Relaxed structures from a DFT study of CH3Cl adsorbed on Mo(110)

They can include metastable forms and reference structures, such as a clean host or a free molecule. Learned potentials proposed many of the starting structures, and made any amorphous part.

A slab (CClH3Mo64), relaxed in rev-vdW-DF2 with the first 32 atoms held:
69
Lattice="10.9074 0 0 -3.6358 10.2836 0 0 0 25" pbc="T T F"
Mo 0 0 6
Mo 2.727 0 6
Mo 5.454 0 6
Mo 8.181 0 6
Mo -0.909 2.571 6
Mo 1.818 2.571 6
Mo 4.545 2.571 6
Mo 7.272 2.571 6
Mo -1.818 5.142 6
Mo 0.909 5.142 6
Mo 3.636 5.142 6
Mo 6.363 5.142 6
Mo -2.727 7.713 6
Mo 0 7.713 6
Mo 2.727 7.713 6
Mo 5.454 7.713 6
Mo 0.909 1.285 8.226
Mo 3.636 1.285 8.226
Mo 6.363 1.285 8.226
Mo 9.089 1.285 8.226
Mo 0 3.856 8.226
Mo 2.727 3.856 8.226
Mo 5.454 3.856 8.226
Mo 8.181 3.856 8.226
Mo -0.909 6.427 8.226
Mo 1.818 6.427 8.226
Mo 4.545 6.427 8.226
Mo 7.272 6.427 8.226
Mo -1.818 8.998 8.226
Mo 0.909 8.998 8.226
Mo 3.636 8.998 8.226
Mo 6.363 8.998 8.226
Mo -2.721 7.71 10.45
Mo 0.001 0 10.464
Mo 2.729 0 10.46
Mo 8.178 0.011 10.457
Mo -0.909 2.57 10.466
Mo 1.818 2.572 10.466
Mo 4.547 2.57 10.462
Mo 7.269 2.572 10.462
Mo 0.906 5.142 10.463
Mo 3.635 5.134 10.462
Mo 6.356 5.144 10.462
Mo 9.088 5.142 10.46
Mo -0.004 7.714 10.452
Mo 2.733 7.712 10.475
Mo 5.443 7.712 10.475
Mo 1.826 10.279 10.465
Mo 0.91 1.292 12.604
Mo 3.634 1.288 12.598
Mo 6.375 1.269 12.604
Mo 9.083 1.299 12.604
Mo -0.002 3.85 12.604
Mo 2.732 3.843 12.605
Mo 5.445 3.87 12.605
Mo 8.181 3.853 12.598
Mo -0.925 6.428 12.604
Mo 1.777 6.406 12.563
Mo 7.289 6.433 12.603
Mo -1.801 8.994 12.604
Mo 0.886 8.994 12.602
Mo 6.399 9.02 12.553
Mo 4.602 6.402 12.653
Mo 3.587 9.012 12.658
Cl 3.89 7.658 14.83
H 6.199 8.131 15.368
C 5.289 8.153 15.982
H 5.036 9.156 16.337
H 5.298 7.399 16.775

A slab (CClH3Mo64), relaxed in rev-vdW-DF2 with the first 32 atoms held:
69
Lattice="10.9074 0 0 -3.6358 10.2836 0 0 0 25" pbc="T T F"
Mo 0 0 6
Mo 2.727 0 6
Mo 5.454 0 6
Mo 8.181 0 6
Mo -0.909 2.571 6
Mo 1.818 2.571 6
Mo 4.545 2.571 6
Mo 7.272 2.571 6
Mo -1.818 5.142 6
Mo 0.909 5.142 6
Mo 3.636 5.142 6
Mo 6.363 5.142 6
Mo -2.727 7.713 6
Mo 0 7.713 6
Mo 2.727 7.713 6
Mo 5.454 7.713 6
Mo 0.909 1.285 8.226
Mo 3.636 1.285 8.226
Mo 6.363 1.285 8.226
Mo 9.089 1.285 8.226
Mo 0 3.856 8.226
Mo 2.727 3.856 8.226
Mo 5.454 3.856 8.226
Mo 8.181 3.856 8.226
Mo -0.909 6.427 8.226
Mo 1.818 6.427 8.226
Mo 4.545 6.427 8.226
Mo 7.272 6.427 8.226
Mo -1.818 8.998 8.226
Mo 0.909 8.998 8.226
Mo 3.636 8.998 8.226
Mo 6.363 8.998 8.226
Mo -0.006 7.716 10.45
Mo 0.003 0 10.463
Mo 2.729 0 10.46
Mo 8.181 0.008 10.462
Mo -0.909 2.57 10.466
Mo 1.818 2.572 10.466
Mo 4.547 2.57 10.462
Mo 7.269 2.572 10.462
Mo 0.908 5.142 10.464
Mo 3.638 5.131 10.457
Mo 6.355 5.146 10.465
Mo 9.087 5.142 10.46
Mo -2.723 7.711 10.452
Mo 2.737 7.714 10.475
Mo 5.447 7.713 10.475
Mo 1.824 10.282 10.462
Mo 0.911 1.292 12.604
Mo 3.635 1.289 12.598
Mo 6.372 1.272 12.605
Mo 9.085 1.299 12.605
Mo -0.001 3.849 12.604
Mo 2.733 3.843 12.604
Mo 5.441 3.873 12.604
Mo 8.182 3.855 12.598
Mo -0.926 6.432 12.604
Mo 1.782 6.406 12.553
Mo 7.295 6.431 12.602
Mo -1.801 8.998 12.604
Mo 0.891 8.993 12.602
Mo 6.404 9.02 12.563
Mo 4.594 6.413 12.659
Mo 3.578 9.024 12.653
Cl 4.289 7.769 14.83
H 1.98 7.297 15.366
C 2.888 7.277 15.981
H 3.142 6.276 16.34
H 2.879 8.033 16.772

A slab (CClH3Mo64), relaxed in rev-vdW-DF2 with the first 32 atoms held:
69
Lattice="10.9074 0 0 -3.6358 10.2836 0 0 0 25" pbc="T T F"
Mo 0 0 6
Mo 2.727 0 6
Mo 5.454 0 6
Mo 8.181 0 6
Mo -0.909 2.571 6
Mo 1.818 2.571 6
Mo 4.545 2.571 6
Mo 7.272 2.571 6
Mo -1.818 5.142 6
Mo 0.909 5.142 6
Mo 3.636 5.142 6
Mo 6.363 5.142 6
Mo -2.727 7.713 6
Mo 0 7.713 6
Mo 2.727 7.713 6
Mo 5.454 7.713 6
Mo 0.909 1.285 8.226
Mo 3.636 1.285 8.226
Mo 6.363 1.285 8.226
Mo 9.089 1.285 8.226
Mo 0 3.856 8.226
Mo 2.727 3.856 8.226
Mo 5.454 3.856 8.226
Mo 8.181 3.856 8.226
Mo -0.909 6.427 8.226
Mo 1.818 6.427 8.226
Mo 4.545 6.427 8.226
Mo 7.272 6.427 8.226
Mo -1.818 8.998 8.226
Mo 0.909 8.998 8.226
Mo 3.636 8.998 8.226
Mo 6.363 8.998 8.226
Mo -0.001 -0.001 10.463
Mo 2.729 0.003 10.466
Mo 8.181 0.001 10.459
Mo 1.815 2.571 10.462
Mo 4.543 2.568 10.454
Mo 7.261 2.58 10.469
Mo 9.997 2.571 10.46
Mo -1.816 5.141 10.464
Mo 0.91 5.143 10.46
Mo 3.649 5.134 10.469
Mo 6.363 5.143 10.463
Mo 0 7.712 10.463
Mo 2.728 7.711 10.46
Mo 5.453 7.715 10.464
Mo 8.179 7.71 10.464
Mo 1.819 10.281 10.462
Mo 0.904 1.288 12.601
Mo 3.626 1.272 12.594
Mo 6.357 1.272 12.577
Mo 9.091 1.283 12.602
Mo 2.717 3.846 12.578
Mo 0.001 3.858 12.604
Mo 8.199 3.861 12.587
Mo -0.902 6.429 12.601
Mo 1.816 6.428 12.601
Mo 4.544 6.446 12.587
Mo 7.286 6.447 12.591
Mo -1.816 9.001 12.606
Mo 0.913 8.994 12.601
Mo 3.637 8.999 12.604
Mo 6.362 9.005 12.601
Mo 5.453 3.856 12.695
Cl 5.626 4.081 15.238
H 5.14 1.82 15.839
H 3.66 2.86 15.833
C 4.709 2.781 16.14
H 4.849 2.986 17.205

A slab (CClH3Mo64), relaxed in rev-vdW-DF2 with the first 32 atoms held:
69
Lattice="10.9074 0 0 -3.6358 10.2836 0 0 0 25" pbc="T T F"
Mo 0 0 6
Mo 2.727 0 6
Mo 5.454 0 6
Mo 8.181 0 6
Mo -0.909 2.571 6
Mo 1.818 2.571 6
Mo 4.545 2.571 6
Mo 7.272 2.571 6
Mo -1.818 5.142 6
Mo 0.909 5.142 6
Mo 3.636 5.142 6
Mo 6.363 5.142 6
Mo -2.727 7.713 6
Mo 0 7.713 6
Mo 2.727 7.713 6
Mo 5.454 7.713 6
Mo 0.909 1.285 8.226
Mo 3.636 1.285 8.226
Mo 6.363 1.285 8.226
Mo 9.089 1.285 8.226
Mo 0 3.856 8.226
Mo 2.727 3.856 8.226
Mo 5.454 3.856 8.226
Mo 8.181 3.856 8.226
Mo -0.909 6.427 8.226
Mo 1.818 6.427 8.226
Mo 4.545 6.427 8.226
Mo 7.272 6.427 8.226
Mo -1.818 8.998 8.226
Mo 0.909 8.998 8.226
Mo 3.636 8.998 8.226
Mo 6.363 8.998 8.226
Mo 0 -0.001 10.463
Mo 5.453 0.002 10.464
Mo -0.907 2.574 10.466
Mo 1.819 2.568 10.462
Mo 4.545 2.572 10.46
Mo 7.271 2.57 10.463
Mo 0.907 5.139 10.454
Mo 6.361 5.142 10.46
Mo 9.087 5.142 10.462
Mo 3.625 5.151 10.469
Mo -2.726 7.714 10.459
Mo 0.013 7.705 10.469
Mo 2.728 7.714 10.463
Mo 5.456 7.712 10.464
Mo -0.908 10.282 10.46
Mo 4.543 10.282 10.464
Mo 0.913 1.281 12.601
Mo 3.637 1.287 12.604
Mo 6.362 1.292 12.601
Mo 9.091 1.288 12.606
Mo -0.009 3.843 12.594
Mo 2.721 3.844 12.578
Mo 5.455 3.854 12.601
Mo 8.175 3.858 12.601
Mo -0.92 6.418 12.577
Mo 4.562 6.433 12.587
Mo 7.272 6.429 12.604
Mo -1.821 8.998 12.602
Mo 0.907 9.017 12.587
Mo 3.65 9.018 12.591
Mo 6.37 9 12.601
Mo 1.818 6.426 12.695
Cl 1.969 6.666 15.238
H 1.438 4.415 15.838
H -0.021 5.484 15.831
C 1.025 5.384 16.138
H 1.169 5.588 17.204

A slab (CClH3Mo64), relaxed in rev-vdW-DF2 with the first 32 atoms held:
69
Lattice="10.9074 0 0 -3.6358 10.2836 0 0 0 25" pbc="T T F"
Mo 0 0 6
Mo 2.727 0 6
Mo 5.454 0 6
Mo 8.181 0 6
Mo -0.909 2.571 6
Mo 1.818 2.571 6
Mo 4.545 2.571 6
Mo 7.272 2.571 6
Mo -1.818 5.142 6
Mo 0.909 5.142 6
Mo 3.636 5.142 6
Mo 6.363 5.142 6
Mo -2.727 7.713 6
Mo 0 7.713 6
Mo 2.727 7.713 6
Mo 5.454 7.713 6
Mo 0.909 1.285 8.226
Mo 3.636 1.285 8.226
Mo 6.363 1.285 8.226
Mo 9.089 1.285 8.226
Mo 0 3.856 8.226
Mo 2.727 3.856 8.226
Mo 5.454 3.856 8.226
Mo 8.181 3.856 8.226
Mo -0.909 6.427 8.226
Mo 1.818 6.427 8.226
Mo 4.545 6.427 8.226
Mo 7.272 6.427 8.226
Mo -1.818 8.998 8.226
Mo 0.909 8.998 8.226
Mo 3.636 8.998 8.226
Mo 6.363 8.998 8.226
Mo 0.003 -0.001 10.462
Mo 2.729 -0.001 10.46
Mo 8.183 0.003 10.454
Mo 1.819 2.571 10.463
Mo 4.544 2.57 10.46
Mo 7.27 2.574 10.461
Mo 9.997 2.568 10.466
Mo -1.818 5.143 10.463
Mo 0.911 5.144 10.464
Mo 3.637 5.14 10.464
Mo 6.362 5.143 10.46
Mo -0.002 7.713 10.464
Mo 2.726 7.712 10.463
Mo 5.441 7.72 10.469
Mo 8.18 7.712 10.459
Mo 1.829 10.274 10.469
Mo 0.914 1.284 12.601
Mo 3.635 1.288 12.602
Mo 6.369 1.298 12.578
Mo 9.099 1.299 12.594
Mo 2.727 3.849 12.601
Mo -0.002 3.854 12.606
Mo 5.453 3.855 12.604
Mo 8.177 3.861 12.601
Mo -0.916 6.426 12.601
Mo 1.804 6.408 12.591
Mo 4.546 6.409 12.587
Mo 7.274 6.427 12.601
Mo -1.818 8.997 12.604
Mo 0.891 8.993 12.587
Mo 6.373 9.008 12.577
Mo 3.636 8.999 12.695
Cl 3.488 8.756 15.238
H 5.423 10.031 15.821
H 7.549 0.742 15.85
C 4.376 10.076 16.139
H 4.253 9.859 17.205
